Relaxed structures from a DFT study of these cases:
- a single Pt adatom on Ru(0001)
- a 2-atom Pt cluster on Ru(0001)
- a 3-atom Pt cluster on Ru(0001)
- a 4-atom Pt cluster on Ru(0001)
- a 5-atom Pt cluster on Ru(0001)
- a 6-atom Pt cluster on Ru(0001)

They can include metastable forms and reference structures, such as a clean host or a free molecule. Learned potentials proposed many of the starting structures, and made any amorphous part.

A slab (PtRu64), relaxed in r2SCAN+rVV10 with the first 32 atoms held:
65
Lattice="10.7864 0 0 5.3932 9.3413 0 0 0 24.9" pbc="T T F"
Ru 0 0 2
Ru 2.697 0 2
Ru 5.393 0 2
Ru 8.09 0 2
Ru 1.348 2.335 2
Ru 4.045 2.335 2
Ru 6.742 2.335 2
Ru 9.438 2.335 2
Ru 2.697 4.671 2
Ru 5.393 4.671 2
Ru 8.09 4.671 2
Ru 10.786 4.671 2
Ru 4.045 7.006 2
Ru 6.742 7.006 2
Ru 9.438 7.006 2
Ru 12.135 7.006 2
Ru 2.697 1.557 4.127
Ru 5.393 1.557 4.127
Ru 8.09 1.557 4.127
Ru 10.786 1.557 4.127
Ru 4.045 3.892 4.127
Ru 6.742 3.892 4.127
Ru 9.438 3.892 4.127
Ru 12.135 3.892 4.127
Ru 5.393 6.228 4.127
Ru 8.09 6.228 4.127
Ru 10.786 6.228 4.127
Ru 13.483 6.228 4.127
Ru 6.742 8.563 4.127
Ru 9.438 8.563 4.127
Ru 12.135 8.563 4.127
Ru 14.831 8.563 4.127
Ru 2.699 0.002 6.25
Ru 5.398 -0.001 6.247
Ru 8.092 0.003 6.247
Ru 1.351 2.34 6.247
Ru 4.046 2.34 6.247
Ru 2.698 4.674 6.245
Ru 5.396 4.671 6.247
Ru 10.787 4.671 6.247
Ru 4.045 7.007 6.245
Ru 6.74 7.006 6.247
Ru 9.443 7.006 6.247
Ru 12.138 7.006 6.245
Ru 5.392 9.34 6.247
Ru 6.747 2.339 6.258
Ru 9.436 2.339 6.258
Ru 8.092 4.668 6.258
Ru 8.092 1.549 8.31
Ru 5.409 1.566 8.309
Ru 10.774 1.566 8.309
Ru 2.699 1.664 8.343
Ru 4.037 3.879 8.304
Ru 6.735 3.898 8.31
Ru 9.448 3.898 8.31
Ru 12.146 3.88 8.304
Ru 5.402 6.243 8.304
Ru 8.091 6.212 8.309
Ru 10.781 6.244 8.304
Ru 13.484 6.228 8.3
Ru 6.652 8.511 8.342
Ru 9.531 8.511 8.343
Ru 12.12 8.563 8.304
Ru 14.849 8.563 8.304
Pt 2.699 0.003 10.241

A slab (PtRu64), relaxed in RPBE with the first 32 atoms held:
65
Lattice="10.9376 0 0 5.4688 9.4723 0 0 0 25.2491" pbc="T T F"
Ru 0 0 2.028
Ru 2.735 0 2.028
Ru 5.469 0 2.028
Ru 8.203 0 2.028
Ru 1.367 2.368 2.028
Ru 4.102 2.368 2.028
Ru 6.837 2.368 2.028
Ru 9.57 2.368 2.028
Ru 2.735 4.737 2.028
Ru 5.469 4.737 2.028
Ru 8.203 4.737 2.028
Ru 10.937 4.737 2.028
Ru 4.102 7.104 2.028
Ru 6.836 7.104 2.028
Ru 9.57 7.104 2.028
Ru 12.305 7.104 2.028
Ru 2.735 1.579 4.185
Ru 5.469 1.579 4.185
Ru 8.203 1.579 4.185
Ru 10.937 1.579 4.185
Ru 4.102 3.947 4.185
Ru 6.836 3.947 4.185
Ru 9.57 3.947 4.185
Ru 12.305 3.947 4.185
Ru 5.469 6.315 4.185
Ru 8.203 6.315 4.185
Ru 10.937 6.315 4.185
Ru 13.672 6.315 4.185
Ru 6.837 8.683 4.185
Ru 9.57 8.683 4.185
Ru 12.305 8.683 4.185
Ru 15.039 8.683 4.185
Ru 2.734 0 6.333
Ru 8.203 0.001 6.335
Ru 4.101 2.372 6.335
Ru 6.84 2.37 6.345
Ru 9.567 2.37 6.345
Ru 12.306 2.372 6.335
Ru 2.734 4.737 6.332
Ru 5.47 4.736 6.335
Ru 8.203 4.732 6.345
Ru 10.937 4.736 6.335
Ru 4.101 7.104 6.332
Ru 6.832 7.103 6.335
Ru 9.574 7.103 6.335
Ru 12.306 7.104 6.332
Ru 10.94 9.47 6.335
Ru 16.404 9.469 6.335
Ru 5.486 1.589 8.422
Ru 8.203 1.57 8.421
Ru 10.921 1.589 8.422
Ru 4.092 3.933 8.416
Ru 12.314 3.933 8.416
Ru 6.828 3.951 8.421
Ru 9.578 3.951 8.421
Ru 5.476 6.33 8.416
Ru 8.203 6.295 8.422
Ru 10.931 6.33 8.416
Ru 13.672 6.315 8.412
Ru 12.288 8.681 8.416
Ru 15.056 8.681 8.416
Ru 2.734 1.672 8.457
Ru 6.755 8.636 8.457
Ru 9.651 8.636 8.457
Pt 2.734 0 10.409

A slab (PtRu64), relaxed in PBEsol with the first 32 atoms held:
65
Lattice="10.7644 0 0 5.3822 9.3222 0 0 0 24.8492" pbc="T T F"
Ru 0 0 1.996
Ru 2.692 0 1.996
Ru 5.382 0 1.996
Ru 8.073 0 1.996
Ru 1.345 2.33 1.996
Ru 4.037 2.33 1.996
Ru 6.728 2.33 1.996
Ru 9.419 2.33 1.996
Ru 2.692 4.662 1.996
Ru 5.382 4.662 1.996
Ru 8.073 4.662 1.996
Ru 10.764 4.662 1.996
Ru 4.037 6.992 1.996
Ru 6.728 6.992 1.996
Ru 9.419 6.992 1.996
Ru 12.11 6.992 1.996
Ru 2.692 1.554 4.119
Ru 5.382 1.554 4.119
Ru 8.073 1.554 4.119
Ru 10.764 1.554 4.119
Ru 4.037 3.884 4.119
Ru 6.728 3.884 4.119
Ru 9.419 3.884 4.119
Ru 12.11 3.884 4.119
Ru 5.382 6.215 4.119
Ru 8.073 6.215 4.119
Ru 10.764 6.215 4.119
Ru 13.456 6.215 4.119
Ru 6.728 8.546 4.119
Ru 9.419 8.546 4.119
Ru 12.11 8.546 4.119
Ru 14.801 8.546 4.119
Ru 2.691 0 6.237
Ru 8.073 0.001 6.235
Ru 4.036 2.334 6.235
Ru 6.731 2.332 6.246
Ru 9.416 2.332 6.246
Ru 12.11 2.334 6.235
Ru 5.383 4.661 6.235
Ru 8.073 4.658 6.246
Ru 10.763 4.661 6.235
Ru 13.455 4.663 6.232
Ru 6.724 6.99 6.235
Ru 9.422 6.99 6.235
Ru 12.111 6.991 6.232
Ru 14.8 6.991 6.232
Ru 10.767 9.32 6.235
Ru 16.144 9.32 6.235
Ru 8.073 1.545 8.294
Ru 5.396 1.562 8.297
Ru 10.751 1.562 8.296
Ru 2.691 1.659 8.328
Ru 4.028 3.871 8.289
Ru 6.72 3.889 8.294
Ru 9.427 3.889 8.294
Ru 12.119 3.871 8.289
Ru 5.39 6.229 8.289
Ru 8.073 6.199 8.296
Ru 10.757 6.23 8.29
Ru 13.455 6.215 8.285
Ru 6.638 8.493 8.328
Ru 9.509 8.493 8.328
Ru 12.094 8.544 8.29
Ru 14.817 8.545 8.29
Pt 2.691 0.001 10.217

A slab (Pt2Ru64), relaxed in r2SCAN+rVV10 with the first 32 atoms held:
66
Lattice="10.7864 0 0 5.3932 9.3413 0 0 0 24.9" pbc="T T F"
Ru 0 0 2
Ru 2.697 0 2
Ru 5.393 0 2
Ru 8.09 0 2
Ru 1.348 2.335 2
Ru 4.045 2.335 2
Ru 6.742 2.335 2
Ru 9.438 2.335 2
Ru 2.697 4.671 2
Ru 5.393 4.671 2
Ru 8.09 4.671 2
Ru 10.786 4.671 2
Ru 4.045 7.006 2
Ru 6.742 7.006 2
Ru 9.438 7.006 2
Ru 12.135 7.006 2
Ru 2.697 1.557 4.127
Ru 5.393 1.557 4.127
Ru 8.09 1.557 4.127
Ru 10.786 1.557 4.127
Ru 4.045 3.892 4.127
Ru 6.742 3.892 4.127
Ru 9.438 3.892 4.127
Ru 12.135 3.892 4.127
Ru 5.393 6.228 4.127
Ru 8.09 6.228 4.127
Ru 10.786 6.228 4.127
Ru 13.483 6.228 4.127
Ru 6.742 8.563 4.127
Ru 9.438 8.563 4.127
Ru 12.135 8.563 4.127
Ru 14.831 8.563 4.127
Ru -0.001 -0.001 6.238
Ru 8.095 0 6.246
Ru 4.048 2.342 6.247
Ru 6.752 2.338 6.249
Ru 12.132 2.338 6.238
Ru 2.698 4.675 6.239
Ru 4.045 7.008 6.244
Ru 9.443 6.998 6.249
Ru 12.14 7.006 6.246
Ru 8.087 9.339 6.246
Ru 10.8 9.336 6.242
Ru 9.438 2.338 6.255
Ru 5.395 4.67 6.252
Ru 8.094 4.671 6.267
Ru 10.787 4.672 6.255
Ru 6.744 7.009 6.252
Ru 5.482 1.526 8.334
Ru 8.085 1.548 8.303
Ru 2.654 1.584 8.334
Ru 10.784 1.569 8.301
Ru 4.05 3.947 8.335
Ru 6.743 3.898 8.318
Ru 9.453 3.886 8.31
Ru 12.125 3.89 8.302
Ru 5.388 6.233 8.303
Ru 8.088 6.227 8.318
Ru 10.793 6.239 8.304
Ru 13.495 6.213 8.299
Ru 6.697 8.534 8.336
Ru 9.513 8.503 8.333
Ru 12.124 8.571 8.303
Ru 14.852 8.561 8.299
Pt 4.119 2.282 10.318
Pt 8.181 9.311 10.316

A slab (Pt2Ru64), relaxed in r2SCAN+rVV10 with the first 32 atoms held:
66
Lattice="10.7864 0 0 5.3932 9.3413 0 0 0 24.9" pbc="T T F"
Ru 0 0 2
Ru 2.697 0 2
Ru 5.393 0 2
Ru 8.09 0 2
Ru 1.348 2.335 2
Ru 4.045 2.335 2
Ru 6.742 2.335 2
Ru 9.438 2.335 2
Ru 2.697 4.671 2
Ru 5.393 4.671 2
Ru 8.09 4.671 2
Ru 10.786 4.671 2
Ru 4.045 7.006 2
Ru 6.742 7.006 2
Ru 9.438 7.006 2
Ru 12.135 7.006 2
Ru 2.697 1.557 4.127
Ru 5.393 1.557 4.127
Ru 8.09 1.557 4.127
Ru 10.786 1.557 4.127
Ru 4.045 3.892 4.127
Ru 6.742 3.892 4.127
Ru 9.438 3.892 4.127
Ru 12.135 3.892 4.127
Ru 5.393 6.228 4.127
Ru 8.09 6.228 4.127
Ru 10.786 6.228 4.127
Ru 13.483 6.228 4.127
Ru 6.742 8.563 4.127
Ru 9.438 8.563 4.127
Ru 12.135 8.563 4.127
Ru 14.831 8.563 4.127
Ru 4.045 2.336 6.247
Ru 6.742 2.335 6.246
Ru 9.438 2.336 6.247
Ru 5.393 4.671 6.246
Ru 8.091 4.671 6.246
Ru 6.742 7.006 6.247
Ru 12.135 7.006 6.242
Ru 0.007 0.004 6.263
Ru 2.691 0.004 6.263
Ru 5.395 0.002 6.25
Ru 8.089 0.002 6.25
Ru 1.349 2.328 6.263
Ru 2.699 4.671 6.25
Ru 10.785 4.671 6.25
Ru 4.046 7.005 6.25
Ru 9.437 7.005 6.25
Ru 5.399 1.549 8.306
Ru 8.085 1.548 8.306
Ru 2.705 1.562 8.31
Ru 10.779 1.562 8.31
Ru 4.04 3.901 8.306
Ru 6.742 3.893 8.299
Ru 9.444 3.901 8.306
Ru 12.135 3.871 8.308
Ru 5.383 6.228 8.306
Ru 8.101 6.228 8.306
Ru 10.678 6.165 8.343
Ru 13.592 6.165 8.342
Ru 6.742 8.554 8.31
Ru 9.42 8.574 8.308
Ru 14.85 8.574 8.308
Ru 12.135 8.688 8.342
Pt 12.135 7.007 10.179
Pt 12.137 7.009 12.489

A slab (Pt2Ru64), relaxed in r2SCAN+rVV10 with the first 32 atoms held:
66
Lattice="10.7864 0 0 5.3932 9.3413 0 0 0 24.9" pbc="T T F"
Ru 0 0 2
Ru 2.697 0 2
Ru 5.393 0 2
Ru 8.09 0 2
Ru 1.348 2.335 2
Ru 4.045 2.335 2
Ru 6.742 2.335 2
Ru 9.438 2.335 2
Ru 2.697 4.671 2
Ru 5.393 4.671 2
Ru 8.09 4.671 2
Ru 10.786 4.671 2
Ru 4.045 7.006 2
Ru 6.742 7.006 2
Ru 9.438 7.006 2
Ru 12.135 7.006 2
Ru 2.697 1.557 4.127
Ru 5.393 1.557 4.127
Ru 8.09 1.557 4.127
Ru 10.786 1.557 4.127
Ru 4.045 3.892 4.127
Ru 6.742 3.892 4.127
Ru 9.438 3.892 4.127
Ru 12.135 3.892 4.127
Ru 5.393 6.228 4.127
Ru 8.09 6.228 4.127
Ru 10.786 6.228 4.127
Ru 13.483 6.228 4.127
Ru 6.742 8.563 4.127
Ru 9.438 8.563 4.127
Ru 12.135 8.563 4.127
Ru 14.831 8.563 4.127
Ru 2.697 0.004 6.248
Ru 5.399 0.005 6.246
Ru 4.044 2.338 6.246
Ru 6.739 2.337 6.247
Ru 12.131 2.337 6.246
Ru 5.391 4.673 6.247
Ru 8.088 4.665 6.246
Ru 13.481 4.672 6.248
Ru 6.738 7.004 6.249
Ru 9.44 7.006 6.244
Ru 14.83 7.008 6.247
Ru 8.098 0.004 6.264
Ru 10.784 0.002 6.268
Ru 9.44 2.327 6.263
Ru 10.787 4.675 6.252
Ru 12.131 7.004 6.253
Ru 5.385 1.544 8.304
Ru 2.699 1.56 8.306
Ru 8.078 1.565 8.31
Ru 10.792 1.564 8.311
Ru 4.042 3.894 8.299
Ru 6.75 3.906 8.305
Ru 9.439 3.871 8.307
Ru 12.127 3.908 8.308
Ru 7.973 6.149 8.326
Ru 5.397 6.229 8.31
Ru 13.466 6.227 8.308
Ru 6.727 8.57 8.321
Ru 12.153 8.572 8.308
Ru 14.828 8.555 8.311
Ru 9.45 8.706 8.326
Ru 10.89 6.17 8.363
Pt 9.31 7.082 10.161
Pt 8.273 7.51 12.202

A slab (Pt2Ru64), relaxed in RPBE with the first 32 atoms held:
66
Lattice="10.9376 0 0 5.4688 9.4723 0 0 0 25.2491" pbc="T T F"
Ru 0 0 2.028
Ru 2.735 0 2.028
Ru 5.469 0 2.028
Ru 8.203 0 2.028
Ru 1.367 2.368 2.028
Ru 4.102 2.368 2.028
Ru 6.837 2.368 2.028
Ru 9.57 2.368 2.028
Ru 2.735 4.737 2.028
Ru 5.469 4.737 2.028
Ru 8.203 4.737 2.028
Ru 10.937 4.737 2.028
Ru 4.102 7.104 2.028
Ru 6.836 7.104 2.028
Ru 9.57 7.104 2.028
Ru 12.305 7.104 2.028
Ru 2.735 1.579 4.185
Ru 5.469 1.579 4.185
Ru 8.203 1.579 4.185
Ru 10.937 1.579 4.185
Ru 4.102 3.947 4.185
Ru 6.836 3.947 4.185
Ru 9.57 3.947 4.185
Ru 12.305 3.947 4.185
Ru 5.469 6.315 4.185
Ru 8.203 6.315 4.185
Ru 10.937 6.315 4.185
Ru 13.672 6.315 4.185
Ru 6.837 8.683 4.185
Ru 9.57 8.683 4.185
Ru 12.305 8.683 4.185
Ru 15.039 8.683 4.185
Ru 4.101 2.373 6.332
Ru 6.844 2.369 6.338
Ru 9.569 2.369 6.342
Ru 12.301 2.37 6.328
Ru 5.468 4.734 6.34
Ru 10.935 4.736 6.342
Ru 13.671 4.74 6.325
Ru 6.836 7.105 6.34
Ru 9.572 7.096 6.338
Ru 12.307 7.103 6.333
Ru 15.038 7.104 6.33
Ru 8.198 9.469 6.332
Ru 10.948 9.465 6.331
Ru 13.673 9.47 6.333
Ru 16.402 9.47 6.326
Ru 8.205 4.734 6.353
Ru 5.553 1.552 8.449
Ru 8.196 1.568 8.415
Ru 10.933 1.591 8.414
Ru 9.585 3.938 8.421
Ru 12.291 3.944 8.414
Ru 4.105 3.996 8.448
Ru 6.838 3.952 8.429
Ru 5.46 6.319 8.415
Ru 8.199 6.31 8.43
Ru 10.942 6.326 8.415
Ru 13.684 6.298 8.41
Ru 9.635 8.623 8.45
Ru 6.793 8.653 8.448
Ru 12.288 8.692 8.415
Ru 15.059 8.68 8.41
Ru 2.696 1.601 8.451
Pt 4.175 2.315 10.478
Pt 8.281 9.431 10.478

A slab (Pt2Ru64), relaxed in PBEsol with the first 32 atoms held:
66
Lattice="10.7644 0 0 5.3822 9.3222 0 0 0 24.8492" pbc="T T F"
Ru 0 0 1.996
Ru 2.692 0 1.996
Ru 5.382 0 1.996
Ru 8.073 0 1.996
Ru 1.345 2.33 1.996
Ru 4.037 2.33 1.996
Ru 6.728 2.33 1.996
Ru 9.419 2.33 1.996
Ru 2.692 4.662 1.996
Ru 5.382 4.662 1.996
Ru 8.073 4.662 1.996
Ru 10.764 4.662 1.996
Ru 4.037 6.992 1.996
Ru 6.728 6.992 1.996
Ru 9.419 6.992 1.996
Ru 12.11 6.992 1.996
Ru 2.692 1.554 4.119
Ru 5.382 1.554 4.119
Ru 8.073 1.554 4.119
Ru 10.764 1.554 4.119
Ru 4.037 3.884 4.119
Ru 6.728 3.884 4.119
Ru 9.419 3.884 4.119
Ru 12.11 3.884 4.119
Ru 5.382 6.215 4.119
Ru 8.073 6.215 4.119
Ru 10.764 6.215 4.119
Ru 13.456 6.215 4.119
Ru 6.728 8.546 4.119
Ru 9.419 8.546 4.119
Ru 12.11 8.546 4.119
Ru 14.801 8.546 4.119
Ru 4.037 2.336 6.234
Ru 6.736 2.332 6.238
Ru 9.418 2.331 6.242
Ru 12.104 2.334 6.225
Ru 5.382 4.659 6.24
Ru 10.763 4.661 6.242
Ru 13.455 4.665 6.227
Ru 6.729 6.993 6.241
Ru 9.421 6.983 6.238
Ru 12.113 6.99 6.233
Ru 14.8 6.992 6.231
Ru 8.068 9.319 6.234
Ru 10.776 9.315 6.231
Ru 13.458 9.32 6.234
Ru 16.143 9.32 6.227
Ru 8.075 4.66 6.253
Ru 5.469 1.522 8.321
Ru 8.068 1.544 8.288
Ru 2.645 1.58 8.313
Ru 10.76 1.565 8.288
Ru 4.04 3.937 8.322
Ru 6.727 3.889 8.304
Ru 9.432 3.876 8.294
Ru 12.098 3.881 8.288
Ru 5.375 6.219 8.289
Ru 8.069 6.212 8.304
Ru 10.77 6.224 8.287
Ru 13.466 6.2 8.284
Ru 6.682 8.515 8.322
Ru 9.49 8.485 8.321
Ru 14.819 8.543 8.284
Ru 12.098 8.552 8.288
Pt 4.102 2.268 10.294
Pt 8.16 9.296 10.294

A slab (Pt2Ru64), relaxed in RPBE with the first 32 atoms held:
66
Lattice="10.9376 0 0 5.4688 9.4723 0 0 0 25.2491" pbc="T T F"
Ru 0 0 2.028
Ru 2.735 0 2.028
Ru 5.469 0 2.028
Ru 8.203 0 2.028
Ru 1.367 2.368 2.028
Ru 4.102 2.368 2.028
Ru 6.837 2.368 2.028
Ru 9.57 2.368 2.028
Ru 2.735 4.737 2.028
Ru 5.469 4.737 2.028
Ru 8.203 4.737 2.028
Ru 10.937 4.737 2.028
Ru 4.102 7.104 2.028
Ru 6.836 7.104 2.028
Ru 9.57 7.104 2.028
Ru 12.305 7.104 2.028
Ru 2.735 1.579 4.185
Ru 5.469 1.579 4.185
Ru 8.203 1.579 4.185
Ru 10.937 1.579 4.185
Ru 4.102 3.947 4.185
Ru 6.836 3.947 4.185
Ru 9.57 3.947 4.185
Ru 12.305 3.947 4.185
Ru 5.469 6.315 4.185
Ru 8.203 6.315 4.185
Ru 10.937 6.315 4.185
Ru 13.672 6.315 4.185
Ru 6.837 8.683 4.185
Ru 9.57 8.683 4.185
Ru 12.305 8.683 4.185
Ru 15.039 8.683 4.185
Ru 0.006 0.004 6.348
Ru 2.728 0.004 6.349
Ru 5.471 0.002 6.338
Ru 8.201 0.002 6.338
Ru 1.367 2.361 6.348
Ru 4.102 2.368 6.334
Ru 6.836 2.368 6.333
Ru 9.57 2.368 6.334
Ru 2.737 4.738 6.338
Ru 5.468 4.737 6.332
Ru 8.204 4.737 6.333
Ru 10.935 4.738 6.338
Ru 4.102 7.102 6.338
Ru 6.836 7.104 6.334
Ru 9.57 7.102 6.338
Ru 12.305 7.104 6.329
Ru 2.743 1.584 8.421
Ru 5.476 1.569 8.417
Ru 8.196 1.569 8.417
Ru 10.929 1.584 8.421
Ru 6.836 3.947 8.41
Ru 12.305 3.922 8.42
Ru 4.097 3.958 8.417
Ru 9.576 3.958 8.417
Ru 5.457 6.314 8.417
Ru 8.215 6.314 8.417
Ru 6.836 8.674 8.421
Ru 9.549 8.695 8.42
Ru 15.061 8.695 8.42
Ru 10.836 6.256 8.461
Ru 13.773 6.256 8.461
Ru 12.305 8.8 8.461
Pt 12.305 7.105 10.351
Pt 12.306 7.106 12.711

A slab (Pt2Ru64), relaxed in PBEsol with the first 32 atoms held:
66
Lattice="10.7644 0 0 5.3822 9.3222 0 0 0 24.8492" pbc="T T F"
Ru 0 0 1.996
Ru 2.692 0 1.996
Ru 5.382 0 1.996
Ru 8.073 0 1.996
Ru 1.345 2.33 1.996
Ru 4.037 2.33 1.996
Ru 6.728 2.33 1.996
Ru 9.419 2.33 1.996
Ru 2.692 4.662 1.996
Ru 5.382 4.662 1.996
Ru 8.073 4.662 1.996
Ru 10.764 4.662 1.996
Ru 4.037 6.992 1.996
Ru 6.728 6.992 1.996
Ru 9.419 6.992 1.996
Ru 12.11 6.992 1.996
Ru 2.692 1.554 4.119
Ru 5.382 1.554 4.119
Ru 8.073 1.554 4.119
Ru 10.764 1.554 4.119
Ru 4.037 3.884 4.119
Ru 6.728 3.884 4.119
Ru 9.419 3.884 4.119
Ru 12.11 3.884 4.119
Ru 5.382 6.215 4.119
Ru 8.073 6.215 4.119
Ru 10.764 6.215 4.119
Ru 13.456 6.215 4.119
Ru 6.728 8.546 4.119
Ru 9.419 8.546 4.119
Ru 12.11 8.546 4.119
Ru 14.801 8.546 4.119
Ru 0.004 0.003 6.248
Ru 2.686 0.003 6.248
Ru 5.383 0.001 6.238
Ru 8.072 0.001 6.239
Ru 1.345 2.325 6.248
Ru 4.037 2.331 6.235
Ru 6.728 2.331 6.233
Ru 9.419 2.331 6.235
Ru 2.693 4.662 6.238
Ru 5.382 4.661 6.233
Ru 8.073 4.661 6.233
Ru 10.763 4.662 6.238
Ru 4.037 6.99 6.238
Ru 6.728 6.991 6.234
Ru 9.418 6.99 6.239
Ru 12.11 6.992 6.23
Ru 5.387 1.546 8.291
Ru 8.068 1.546 8.291
Ru 2.699 1.558 8.293
Ru 10.757 1.558 8.293
Ru 4.032 3.893 8.291
Ru 6.727 3.884 8.284
Ru 9.423 3.893 8.291
Ru 12.11 3.863 8.294
Ru 5.372 6.215 8.291
Ru 8.083 6.215 8.291
Ru 10.666 6.158 8.33
Ru 13.553 6.158 8.329
Ru 6.728 8.536 8.293
Ru 9.401 8.556 8.294
Ru 14.819 8.556 8.294
Ru 12.11 8.659 8.329
Pt 12.11 6.992 10.183
Pt 12.111 6.995 12.496

A slab (Pt3Ru64), relaxed in r2SCAN+rVV10 with the first 32 atoms held:
67
Lattice="10.7864 0 0 5.3932 9.3413 0 0 0 24.9" pbc="T T F"
Ru 0 0 2
Ru 2.697 0 2
Ru 5.393 0 2
Ru 8.09 0 2
Ru 1.348 2.335 2
Ru 4.045 2.335 2
Ru 6.742 2.335 2
Ru 9.438 2.335 2
Ru 2.697 4.671 2
Ru 5.393 4.671 2
Ru 8.09 4.671 2
Ru 10.786 4.671 2
Ru 4.045 7.006 2
Ru 6.742 7.006 2
Ru 9.438 7.006 2
Ru 12.135 7.006 2
Ru 2.697 1.557 4.127
Ru 5.393 1.557 4.127
Ru 8.09 1.557 4.127
Ru 10.786 1.557 4.127
Ru 4.045 3.892 4.127
Ru 6.742 3.892 4.127
Ru 9.438 3.892 4.127
Ru 12.135 3.892 4.127
Ru 5.393 6.228 4.127
Ru 8.09 6.228 4.127
Ru 10.786 6.228 4.127
Ru 13.483 6.228 4.127
Ru 6.742 8.563 4.127
Ru 9.438 8.563 4.127
Ru 12.135 8.563 4.127
Ru 14.831 8.563 4.127
Ru 2.696 0.006 6.248
Ru 1.351 2.333 6.24
Ru 4.042 2.333 6.24
Ru 6.741 2.325 6.233
Ru 9.439 2.325 6.233
Ru 5.39 4.673 6.247
Ru 8.09 4.664 6.245
Ru 10.79 4.673 6.247
Ru 6.737 7.019 6.244
Ru 9.442 7.019 6.244
Ru 8.09 0.002 6.256
Ru 2.696 4.666 6.266
Ru 12.138 7.012 6.255
Ru 14.828 7.012 6.255
Ru 5.394 9.338 6.252
Ru 10.786 9.338 6.253
Ru 5.397 1.546 8.298
Ru 10.783 1.546 8.298
Ru 2.696 1.592 8.301
Ru 8.09 1.568 8.297
Ru 6.736 3.847 8.319
Ru 9.443 3.847 8.32
Ru 4.014 3.87 8.34
Ru 12.166 3.871 8.341
Ru 13.483 6.219 8.325
Ru 5.385 6.317 8.343
Ru 8.09 6.295 8.327
Ru 10.794 6.318 8.343
Ru 6.743 8.555 8.302
Ru 9.437 8.555 8.302
Ru 12.125 8.565 8.306
Ru 14.841 8.565 8.306
Pt 5.492 4.816 10.352
Pt 8.088 4.754 10.379
Pt 10.684 4.817 10.353

A slab (Pt3Ru64), relaxed in r2SCAN+rVV10 with the first 32 atoms held:
67
Lattice="10.7864 0 0 5.3932 9.3413 0 0 0 24.9" pbc="T T F"
Ru 0 0 2
Ru 2.697 0 2
Ru 5.393 0 2
Ru 8.09 0 2
Ru 1.348 2.335 2
Ru 4.045 2.335 2
Ru 6.742 2.335 2
Ru 9.438 2.335 2
Ru 2.697 4.671 2
Ru 5.393 4.671 2
Ru 8.09 4.671 2
Ru 10.786 4.671 2
Ru 4.045 7.006 2
Ru 6.742 7.006 2
Ru 9.438 7.006 2
Ru 12.135 7.006 2
Ru 2.697 1.557 4.127
Ru 5.393 1.557 4.127
Ru 8.09 1.557 4.127
Ru 10.786 1.557 4.127
Ru 4.045 3.892 4.127
Ru 6.742 3.892 4.127
Ru 9.438 3.892 4.127
Ru 12.135 3.892 4.127
Ru 5.393 6.228 4.127
Ru 8.09 6.228 4.127
Ru 10.786 6.228 4.127
Ru 13.483 6.228 4.127
Ru 6.742 8.563 4.127
Ru 9.438 8.563 4.127
Ru 12.135 8.563 4.127
Ru 14.831 8.563 4.127
Ru 4.039 2.338 6.239
Ru 5.392 4.674 6.239
Ru 4.046 7.007 6.246
Ru 6.742 7.005 6.244
Ru 5.393 9.339 6.246
Ru 8.086 9.34 6.239
Ru 13.488 9.338 6.24
Ru 6.741 2.344 6.252
Ru 9.447 2.34 6.256
Ru 12.134 2.337 6.255
Ru 8.088 4.666 6.256
Ru 10.79 4.668 6.271
Ru 13.481 4.671 6.255
Ru 9.441 7.01 6.256
Ru 12.135 6.996 6.255
Ru 10.779 9.337 6.252
Ru 8.206 1.523 8.337
Ru 10.786 1.541 8.304
Ru 2.697 1.573 8.302
Ru 5.339 1.587 8.32
Ru 4.032 3.882 8.302
Ru 9.438 3.893 8.323
Ru 12.151 3.883 8.309
Ru 5.404 6.21 8.3
Ru 8.086 6.229 8.304
Ru 10.785 6.226 8.323
Ru 13.495 6.236 8.304
Ru 12.221 8.478 8.337
Ru 6.761 8.561 8.3
Ru 14.813 8.574 8.306
Ru 6.748 3.986 8.353
Ru 9.362 8.512 8.353
Pt 6.841 2.332 10.267
Pt 10.841 9.257 10.27
Pt 5.868 1.286 12.29

A slab (Pt3Ru64), relaxed in RPBE with the first 32 atoms held:
67
Lattice="10.9376 0 0 5.4688 9.4723 0 0 0 25.2491" pbc="T T F"
Ru 0 0 2.028
Ru 2.735 0 2.028
Ru 5.469 0 2.028
Ru 8.203 0 2.028
Ru 1.367 2.368 2.028
Ru 4.102 2.368 2.028
Ru 6.837 2.368 2.028
Ru 9.57 2.368 2.028
Ru 2.735 4.737 2.028
Ru 5.469 4.737 2.028
Ru 8.203 4.737 2.028
Ru 10.937 4.737 2.028
Ru 4.102 7.104 2.028
Ru 6.836 7.104 2.028
Ru 9.57 7.104 2.028
Ru 12.305 7.104 2.028
Ru 2.735 1.579 4.185
Ru 5.469 1.579 4.185
Ru 8.203 1.579 4.185
Ru 10.937 1.579 4.185
Ru 4.102 3.947 4.185
Ru 6.836 3.947 4.185
Ru 9.57 3.947 4.185
Ru 12.305 3.947 4.185
Ru 5.469 6.315 4.185
Ru 8.203 6.315 4.185
Ru 10.937 6.315 4.185
Ru 13.672 6.315 4.185
Ru 6.837 8.683 4.185
Ru 9.57 8.683 4.185
Ru 12.305 8.683 4.185
Ru 15.039 8.683 4.185
Ru 2.734 0.005 6.335
Ru 8.203 0.002 6.344
Ru 1.371 2.366 6.326
Ru 4.098 2.366 6.327
Ru 6.836 2.359 6.322
Ru 9.571 2.359 6.322
Ru 5.466 4.738 6.332
Ru 8.203 4.73 6.332
Ru 10.94 4.738 6.332
Ru 6.832 7.117 6.331
Ru 9.574 7.117 6.331
Ru 12.308 7.11 6.342
Ru 15.036 7.11 6.342
Ru 5.469 9.469 6.339
Ru 10.937 9.469 6.34
Ru 2.735 4.731 6.351
Ru 2.734 1.61 8.412
Ru 5.472 1.566 8.41
Ru 8.203 1.584 8.408
Ru 10.935 1.566 8.409
Ru 6.826 3.912 8.436
Ru 9.582 3.911 8.436
Ru 12.327 3.93 8.448
Ru 13.672 6.307 8.437
Ru 8.204 6.378 8.441
Ru 6.837 8.677 8.412
Ru 9.569 8.677 8.412
Ru 12.296 8.685 8.416
Ru 15.048 8.685 8.416
Ru 4.079 3.931 8.45
Ru 5.46 6.387 8.456
Ru 10.947 6.388 8.455
Pt 8.207 4.832 10.539
Pt 5.576 4.886 10.526
Pt 10.839 4.884 10.524
